Relaxed surfaces of Li3Nd3W2O12 (Ia-3d)

Miller indices refer to the conventional cell with roughly a = 12.6 Å. A slab's termination, or an adsorbate's site, needn't be the most stable one. Unless it was free, the lattice is the bulk crystal's, which may come from another functional.

A (110) slab (24 Li, 24 Nd, 96 O and 16 W atoms), relaxed in r2SCAN with the first 84 atoms held:
160
Lattice="10.8147 0 0 -3.6049 10.1962 0 0 0 32.9826" pbc="T T F"
O 4.217 0.057 11.977
O -2.415 10.139 11.977
O -1.352 4.338 12.175
O 3.154 5.859 12.175
Nd 8.111 0 12.67
Li -0.901 2.549 12.67
Nd 0.901 5.098 12.67
Li 2.704 7.647 12.67
O 0.935 2.721 13.165
O 0.867 7.476 13.165
O 6.759 3.652 13.363
O 5.858 6.544 13.363
Li 4.506 0.637 13.774
Nd 4.506 4.461 13.774
Nd 8.111 5.735 13.774
Li -2.704 9.559 13.774
O 3.409 2.197 13.873
O -1.606 7.999 13.873
O 8.816 1.855 14.071
O 3.801 8.341 14.071
O 6.343 0.98 14.17
O 6.275 9.216 14.17
O 2.253 4.412 14.68
O -0.451 5.784 14.68
W 1.802 2.549 14.878
W 7.21 2.549 14.878
W 0 7.647 14.878
W 5.407 7.647 14.878
O 1.352 0.686 15.075
O 0.451 9.51 15.075
O 8.077 4.118 15.585
O 4.54 6.078 15.585
O 5.603 3.243 15.685
O 7.014 6.953 15.685
O 0.196 2.901 15.882
O 1.606 7.295 15.882
Nd 9.913 0.637 15.981
Li -0.901 4.461 15.981
Li 2.704 5.735 15.981
Nd 2.704 9.559 15.981
O 7.661 1.446 16.392
O 4.957 8.75 16.392
O 2.67 2.378 16.59
O -0.867 7.819 16.59
Nd 2.704 0 17.085
Li 4.506 2.549 17.085
Nd 6.309 5.098 17.085
Li -2.704 7.647 17.085
O 4.957 0.76 17.58
O -3.154 9.436 17.58
O -0.612 5.041 17.778
O 2.415 5.155 17.778
Li 8.111 1.912 18.189
Nd 0.901 3.186 18.189
Nd 0.901 7.01 18.189
Li 4.506 8.284 18.189
O 9.947 1.397 18.288
O 2.67 8.799 18.288
O 4.795 3.815 18.486
O 7.822 6.381 18.486
O 7.822 3.758 18.585
O 4.795 6.439 18.585
O 1.606 1.046 19.095
O 0.196 9.15 19.095
W 0 0 19.293
W 5.407 0 19.293
W -1.802 5.098 19.293
W 3.605 5.098 19.293
O 7.014 1.046 19.49
O 5.603 9.15 19.49
O 2.415 3.758 20
O -0.612 6.439 20
O -0.612 3.815 20.1
O 2.415 6.381 20.1
O 4.54 1.397 20.297
O -2.738 8.799 20.297
Li 2.704 1.912 20.396
Nd 6.309 3.186 20.396
Nd 6.309 7.01 20.396
Li -0.901 8.284 20.396
O 4.795 5.041 20.808
O 7.822 5.155 20.808
O 10.364 0.76 21.005
O 2.253 9.436 21.005
O 6.656 2.92 7.878
O 5.961 7.276 7.878
Nd 2.704 0 8.533
Li 4.963 2.565 8.535
Nd 6.309 5.098 8.525
Li 7.654 7.631 8.535
O 9.689 0.132 8.939
O 4.124 4.175 8.908
O 8.493 6.021 8.908
O 2.928 10.064 8.939
Nd 8.071 2.003 9.251
Nd 4.546 8.193 9.251
O -0.982 3.689 9.443
O 2.785 6.507 9.443
Li 0.764 3.197 9.515
Li 1.039 6.999 9.515
O 4.173 1.26 9.596
O -2.37 8.936 9.596
O 1.253 1.345 9.672
O 0.55 8.851 9.672
O 7.429 4.072 10.384
W -1.75 5.082 10.416
W 3.552 5.114 10.416
O 5.188 6.124 10.384
W 10.748 0.03 10.482
W 1.869 10.167 10.482
O 1.942 4.058 10.659
O -0.139 6.138 10.659
O 6.597 1.352 11.106
O 6.02 8.844 11.106
O 9.674 1.293 11.308
O 2.943 8.903 11.308
O 4.414 3.659 11.541
O 8.203 6.537 11.541
Nd 2.736 1.964 11.604
Li 6.269 3.212 11.594
Li 6.348 6.984 11.594
Nd -0.933 8.232 11.604
Nd 8.111 0 21.393
Li -0.695 2.545 21.503
Li 2.497 7.651 21.503
Nd 0.901 5.098 21.557
O 8.223 2.374 21.885
O 4.395 7.822 21.885
O 2.266 1.452 22.262
O -0.464 8.744 22.262
Li 4.5 4.407 22.639
Li 8.117 5.79 22.639
Nd 4.46 0.569 22.703
O 5.68 2.893 22.741
O 6.937 7.303 22.741
Nd -2.658 9.627 22.703
O 0.154 3.362 22.962
O 2.672 4.144 23.05
O -0.869 6.052 23.05
O 1.648 6.834 22.962
O 6.8 0.717 23.508
W 7.4 2.567 23.482
W 5.218 7.629 23.482
O 5.817 9.48 23.508
O 7.691 4.341 23.817
O 4.926 5.855 23.817
W 1.921 2.505 23.909
W -0.119 7.691 23.909
O 0.742 1.154 24.387
O 1.061 9.042 24.387
O 3.473 1.892 24.535
O -1.67 8.304 24.535
Li 9.755 0.735 24.722
Nd -0.813 4.385 24.683
Nd 2.615 5.811 24.683
Li 2.862 9.461 24.722
O 8.607 2.206 24.833
O 4.01 7.99 24.833
O 1.428 3.732 25.286
O 0.374 6.464 25.286

A (110) slab (24 Li, 24 Nd, 96 O and 16 W atoms), relaxed in r2SCAN with the first 88 atoms held:
160
Lattice="10.8147 0 0 -3.6049 10.1962 0 0 0 33.1803" pbc="T T F"
O 6.759 0.686 11.977
O 5.858 9.51 11.977
W 1.802 2.549 12.175
W 7.21 2.549 12.175
W 0 7.647 12.175
W 5.407 7.647 12.175
O 7.661 4.412 12.373
O 4.957 5.784 12.373
O 0.935 0.98 12.883
O 0.867 9.216 12.883
O 3.409 1.855 12.982
O -1.606 8.341 12.982
O 8.816 2.197 13.18
O 3.801 7.999 13.18
Li 9.913 0.637 13.279
Nd -0.901 4.461 13.279
Nd 2.704 5.735 13.279
Li 2.704 9.559 13.279
O 1.352 3.652 13.69
O 0.451 6.544 13.69
O 6.343 2.721 13.888
O 6.275 7.476 13.888
Nd 2.704 0 14.383
Li 4.506 2.549 14.383
Nd 6.309 5.098 14.383
Li -2.704 7.647 14.383
O 4.056 4.338 14.878
O 8.561 5.859 14.878
O 9.625 0.057 15.075
O 2.992 10.139 15.075
Nd 8.111 1.912 15.486
Li 0.901 3.186 15.486
Li 0.901 7.01 15.486
Nd 4.506 8.284 15.486
O -0.935 3.701 15.585
O 2.738 6.495 15.585
O 4.217 1.283 15.783
O -2.415 8.913 15.783
O 1.19 1.341 15.882
O 0.612 8.856 15.882
O 7.406 4.052 16.392
O 5.211 6.144 16.392
W 0 0 16.59
W 5.407 0 16.59
W -1.802 5.098 16.59
W 3.605 5.098 16.59
O 1.998 4.052 16.788
O -0.196 6.144 16.788
O 6.597 1.341 17.298
O 6.02 8.856 17.298
O 9.625 1.283 17.397
O 2.992 8.913 17.397
O 4.472 3.701 17.595
O 8.145 6.495 17.595
Nd 2.704 1.912 17.694
Li 6.309 3.186 17.694
Li 6.309 7.01 17.694
Nd -0.901 8.284 17.694
O 4.217 0.057 18.105
O -2.415 10.139 18.105
O -1.352 4.338 18.303
O 3.154 5.859 18.303
Nd 8.111 0 18.798
Li -0.901 2.549 18.798
Nd 0.901 5.098 18.798
Li 2.704 7.647 18.798
O 0.935 2.721 19.293
O 0.867 7.476 19.293
O 6.759 3.652 19.49
O 5.858 6.544 19.49
Li 4.506 0.637 19.901
Nd 4.506 4.461 19.901
Nd 8.111 5.735 19.901
Li -2.704 9.559 19.901
O 3.409 2.197 20
O -1.606 7.999 20
O 8.816 1.855 20.198
O 3.801 8.341 20.198
O 6.343 0.98 20.297
O 6.275 9.216 20.297
O 2.253 4.412 20.808
O -0.451 5.784 20.808
W 1.802 2.549 21.005
W 7.21 2.549 21.005
W 0 7.647 21.005
W 5.407 7.647 21.005
O 1.352 0.686 21.203
O 0.451 9.51 21.203
O 1.947 9.314 6.34
O 6.909 1.508 7.393
W 2.935 9.964 7.586
O 5.206 4.608 7.776
O 4.5 9.103 7.833
W 3.434 4.679 8.115
O -0.708 5.3 8.22
O 2.23 3.404 8.421
O 2.739 6.221 8.642
Nd 7.277 3.535 8.736
Li -1.948 6.746 8.651
O -1.119 4.013 8.823
Nd 6.001 7.179 8.786
O 7.793 8.339 8.825
Li 1.273 1.735 8.985
O 7.454 5.585 9.215
O 2.221 9.831 9.274
O 10.461 0.819 9.678
Nd 0.745 5.091 9.938
Li 2.672 7.686 9.992
Li -0.819 2.544 10.088
Nd 8.407 0.102 10.164
O 8.229 2.403 10.528
O 4.469 7.881 10.479
O 2.302 1.454 10.62
O -0.336 8.754 10.652
Nd -2.669 9.446 10.808
O 5.744 2.896 10.978
Li 8.01 5.779 11.027
Nd 4.474 0.632 11.098
Li 4.532 4.346 11.099
O 6.942 7.283 11.221
O 1.593 6.91 11.337
O 0.224 3.306 11.37
O -0.917 6.107 11.426
O 2.716 4.087 11.5
O 8.124 4.087 21.68
O 5.631 3.306 21.81
O 4.491 6.107 21.754
O 7 6.91 21.843
O 1.535 7.283 21.959
Nd 9.881 0.632 22.082
Li -0.876 4.346 22.081
O 0.336 2.896 22.203
Li 2.603 5.779 22.153
Nd 2.738 9.446 22.372
O 5.072 8.754 22.528
O 7.709 1.454 22.56
O 2.822 2.403 22.652
O -0.939 7.881 22.701
Nd 3 0.102 23.016
Li 4.589 2.544 23.092
Nd 6.152 5.091 23.243
Li 8.08 7.686 23.189
O 5.054 0.819 23.502
O -3.186 9.831 23.906
O 2.046 5.585 23.966
Li 6.68 1.735 24.195
Nd 1.869 3.535 24.444
O 4.288 4.013 24.357
Nd 0.593 7.179 24.394
O 2.385 8.339 24.355
O 8.146 6.221 24.538
Li 3.459 6.746 24.529
O 7.638 3.404 24.759
O 4.699 5.3 24.96
W 8.842 4.679 25.065
O -0.907 9.103 25.347
O -0.202 4.608 25.404
W -2.472 9.964 25.594
O 1.501 1.508 25.787
O 7.355 9.314 26.84

A (100) slab (24 Li, 24 Nd, 96 O and 16 W atoms), relaxed in r2SCAN with the first 64 atoms held:
160
Lattice="12.4877 0 0 0 12.4877 0 0 0 28.0077" pbc="T T F"
O 1.782 0.361 12.023
O 10.706 5.883 12.023
O 4.462 6.605 12.023
O 8.025 12.127 12.023
O 11.847 1.782 12.303
O 0.64 4.462 12.303
O 6.884 8.025 12.303
O 5.604 10.706 12.303
W 0 0 12.664
W 6.244 0 12.664
Li 3.122 1.561 12.664
Nd 9.366 1.561 12.664
Nd 3.122 4.683 12.664
Li 9.366 4.683 12.664
W 0 6.244 12.664
W 6.244 6.244 12.664
Li 3.122 7.805 12.664
Nd 9.366 7.805 12.664
Nd 3.122 10.927 12.664
Li 9.366 10.927 12.664
O 6.884 1.782 13.024
O 5.604 4.462 13.024
O 11.847 8.025 13.024
O 0.64 10.706 13.024
O 4.462 0.361 13.304
O 8.025 5.883 13.304
O 1.782 6.605 13.304
O 10.706 12.127 13.304
O 2.482 2.761 14.004
O 10.006 3.483 14.004
O 3.762 9.005 14.004
O 8.726 9.726 14.004
Nd 0 3.122 14.224
Li 6.244 3.122 14.224
Li 0 9.366 14.224
Nd 6.244 9.366 14.224
O 0.361 0.64 14.445
O 12.127 5.604 14.445
O 5.883 6.884 14.445
O 6.605 11.847 14.445
O 9.005 1.34 15.145
O 3.483 4.904 15.145
O 9.726 7.584 15.145
O 2.761 11.147 15.145
O 4.904 2.482 15.425
O 7.584 3.762 15.425
O 1.34 8.726 15.425
O 11.147 10.006 15.425
Li 1.561 0 15.785
Nd 4.683 0 15.785
Li 7.805 0 15.785
Nd 10.927 0 15.785
W 3.122 3.122 15.785
W 9.366 3.122 15.785
Nd 1.561 6.244 15.785
Li 4.683 6.244 15.785
Nd 7.805 6.244 15.785
Li 10.927 6.244 15.785
W 3.122 9.366 15.785
W 9.366 9.366 15.785
O 11.147 2.482 16.146
O 1.34 3.762 16.146
O 7.584 8.726 16.146
O 4.904 10.006 16.146
O 2.568 3.666 7.698
O 3.676 9.909 7.698
Nd 0.298 3.195 7.954
Nd 5.946 9.439 7.954
O 12.42 0.92 8.238
Li 6.751 4.08 8.24
O 0.039 5.438 8.215
O 6.312 7.164 8.238
Li 11.98 10.324 8.24
O 6.205 11.682 8.215
O 8.816 4.813 8.874
O 9.916 11.057 8.874
O 3.614 1.508 9.045
O 7.61 2.478 8.993
O 2.63 7.752 9.045
O 11.122 8.722 8.993
O 5.031 3.979 9.093
O 1.213 10.223 9.093
W 3.242 3.298 9.331
Li 1.496 6.205 9.322
W 3.001 9.542 9.331
Li 4.748 12.449 9.322
Li 11.065 0.259 9.402
Li 7.667 6.502 9.402
Nd 10.967 6.114 9.522
Nd 7.765 12.358 9.522
Nd 1.608 0.284 9.629
O 10.994 3.581 9.629
Nd 4.636 6.528 9.629
O 7.738 9.825 9.629
W 9.168 3.2 9.737
W 9.563 9.444 9.737
O 1.421 2.715 9.875
O 4.822 8.959 9.875
O 9.643 1.393 10.129
O 9.089 7.637 10.129
O 2.832 5.009 10.161
O 3.412 11.253 10.161
O 5.916 0.627 10.866
O 6.638 5.659 10.898
O 0.328 6.871 10.866
O 12.094 11.903 10.898
Li 0.023 3.123 11.061
Nd 6.036 3.07 11.116
Nd 0.208 9.314 11.116
Li 6.221 9.366 11.061
O 3.819 2.889 11.338
O 2.425 9.133 11.338
O 8.622 3.538 11.41
O 10.109 9.782 11.41
O 2.7 1.365 16.38
O 9.722 4.909 16.398
O 3.544 7.609 16.38
O 9.01 11.153 16.398
O 6.574 0.636 17.188
O 6.072 5.573 17.175
O 12.158 6.88 17.188
O 0.172 11.817 17.175
Nd 6.336 3.075 17.303
Nd 12.395 9.319 17.303
O 8.713 2.727 17.517
O 10.018 8.971 17.517
Li 0.079 3.055 17.592
O 3.781 3.388 17.644
Li 6.165 9.299 17.592
O 2.462 9.632 17.644
O 2.032 6.005 18.029
O 4.212 12.249 18.029
O 0.7 1.495 18.501
O 5.544 7.739 18.501
Li 3.168 4.751 18.735
Li 3.075 10.995 18.735
Nd 3.04 1.436 18.823
Nd 3.204 7.68 18.823
W 12.446 6.209 18.905
W 6.286 12.453 18.905
O 0.105 4.446 19.001
W 6.098 6.035 19.03
O 6.139 10.69 19.001
W 0.145 12.279 19.03
O 6.702 4.231 19.211
O 12.03 10.475 19.211
Nd 9.194 4.424 19.266
Nd 9.538 10.668 19.266
O 7.957 0.146 19.542
O 10.774 6.39 19.542
O 11.064 0.299 19.747
O 7.667 6.543 19.747
O 5.332 1.181 19.835
O 4.458 5.782 19.808
O 0.912 7.425 19.835
O 1.786 12.026 19.808
Li 9.51 1.36 20.329
Li 9.222 7.603 20.329
O 9.613 3.083 20.666
O 9.118 9.327 20.666
